Relaxed surfaces of SnO2 (P42/mnm)

Miller indices refer to the conventional cell with roughly a = 4.8 Å, c = 3.2 Å. A slab's termination, or an adsorbate's site, needn't be the most stable one. Unless it was free, the lattice is the bulk crystal's, which may come from another functional.

A (110) slab (20 O and 10 Sn atoms), relaxed in r2SCAN:
30
Lattice="3.2008 0 0 0 6.7316 0 0 0 30.3562" pbc="T T F"
O 0 0 7.093
Sn 1.6 0 8.259
O 1.6 2.117 8.295
O 1.6 4.614 8.295
Sn 0 3.366 8.553
O 0 0 9.715
O 0 3.366 10.542
Sn 0 0 11.758
O 1.6 1.321 11.813
O 1.6 5.411 11.813
Sn 1.6 3.366 11.87
O 0 3.366 13.137
O 0 0 13.855
Sn 1.6 0 15.178
O 1.6 2.064 15.178
Sn 0 3.366 15.178
O 1.6 4.668 15.178
O 0 0 16.501
O 0 3.366 17.219
O 1.6 1.321 18.543
Sn 1.6 3.366 18.486
O 1.6 5.411 18.543
Sn 0 0 18.599
O 0 3.366 19.814
O 0 0 20.641
Sn 0 3.366 21.803
Sn 1.6 0 22.098
O 1.6 2.117 22.061
O 1.6 4.614 22.061
O 0 0 23.263

A (100) slab (12 O and 6 Sn atoms), relaxed in r2SCAN:
18
Lattice="3.2008 0 0 0 4.7599 0 0 0 28.0275" pbc="T T F"
O 1.6 4.054 7.004
Sn 0 4.658 8.037
O 1.6 1.011 8.894
O 0 3.313 9.553
Sn 1.6 2.341 10.442
O 0 1.403 11.351
O 1.6 3.787 11.909
Sn 0 4.72 12.823
O 1.6 0.892 13.739
O 0 3.272 14.289
Sn 1.6 2.34 15.205
O 0 1.407 16.118
O 1.6 3.783 16.676
Sn 0 4.721 17.586
O 1.6 0.933 18.475
O 0 3.391 19.133
Sn 1.6 2.278 19.99
O 0 1.674 21.024

A (210) slab (20 O and 10 Sn atoms), relaxed in r2SCAN with the first 12 atoms held:
30
Lattice="3.2008 0 0 0 10.6435 0 0 0 25.5118" pbc="T T F"
Sn 1.6 1.064 10.746
O 1.6 3.018 11.397
O 0 7.864 11.635
Sn 0 4.257 11.811
O 0 0.651 11.986
O 1.6 5.497 12.224
Sn 1.6 7.45 12.875
O 1.6 9.404 13.526
O 0 3.606 13.764
Sn 0 0 13.939
O 0 7.037 14.114
O 1.6 1.239 14.352
O 1.6 0.915 6.912
O 0 5.737 7.386
Sn 0 1.961 7.534
O 1.6 3.286 7.862
Sn 1.6 5.272 8.461
O 1.6 7.395 9.094
O 0 1.391 9.5
Sn 0 8.454 9.718
O 0 4.954 9.885
O 1.6 9.753 9.992
Sn 1.6 3.148 15.104
O 1.6 5.208 15.863
O 0 9.928 15.877
Sn 0 6.433 16.016
O 0 2.839 16.264
O 1.6 7.571 16.747
Sn 1.6 9.603 17.228
O 0 9.64 18.419

A (310) slab (28 O and 14 Sn atoms), relaxed in r2SCAN with the first 19 atoms held:
42
Lattice="3.2008 0 0 0 15.0522 0 0 0 26.5695" pbc="T T F"
O 0 11.121 11.071
O 1.6 8.695 11.319
O 1.6 1.842 11.656
O 0 14.468 11.903
Sn 0 3.01 12.24
Sn 1.6 10.537 12.24
O 0 6.605 12.577
O 1.6 4.179 12.824
O 1.6 12.378 13.161
O 0 9.952 13.409
Sn 1.6 6.021 13.745
Sn 0 13.547 13.745
O 0 2.09 14.082
O 1.6 14.716 14.329
O 1.6 7.863 14.666
O 0 5.437 14.914
Sn 1.6 1.505 15.25
Sn 0 9.031 15.25
O 0 12.626 15.587
O 1.6 0.419 6.921
Sn 0 1.357 7.692
O 0 5.156 8.093
O 1.6 2.648 8.168
O 1.6 11.045 8.463
Sn 1.6 4.502 9.066
Sn 0 11.986 9.217
O 0 0.578 9.57
O 1.6 13.267 9.729
O 1.6 6.551 9.977
O 0 4.005 10.443
Sn 1.6 0.014 10.741
Sn 0 7.464 10.775
O 1.6 10.16 15.88
O 1.6 3.414 16.346
O 0 1.086 16.402
Sn 0 4.566 16.714
Sn 1.6 11.993 16.8
O 0 8.076 17.081
O 1.6 5.598 17.605
O 0 11.738 17.982
Sn 1.6 7.524 18.369
O 0 7.412 19.552
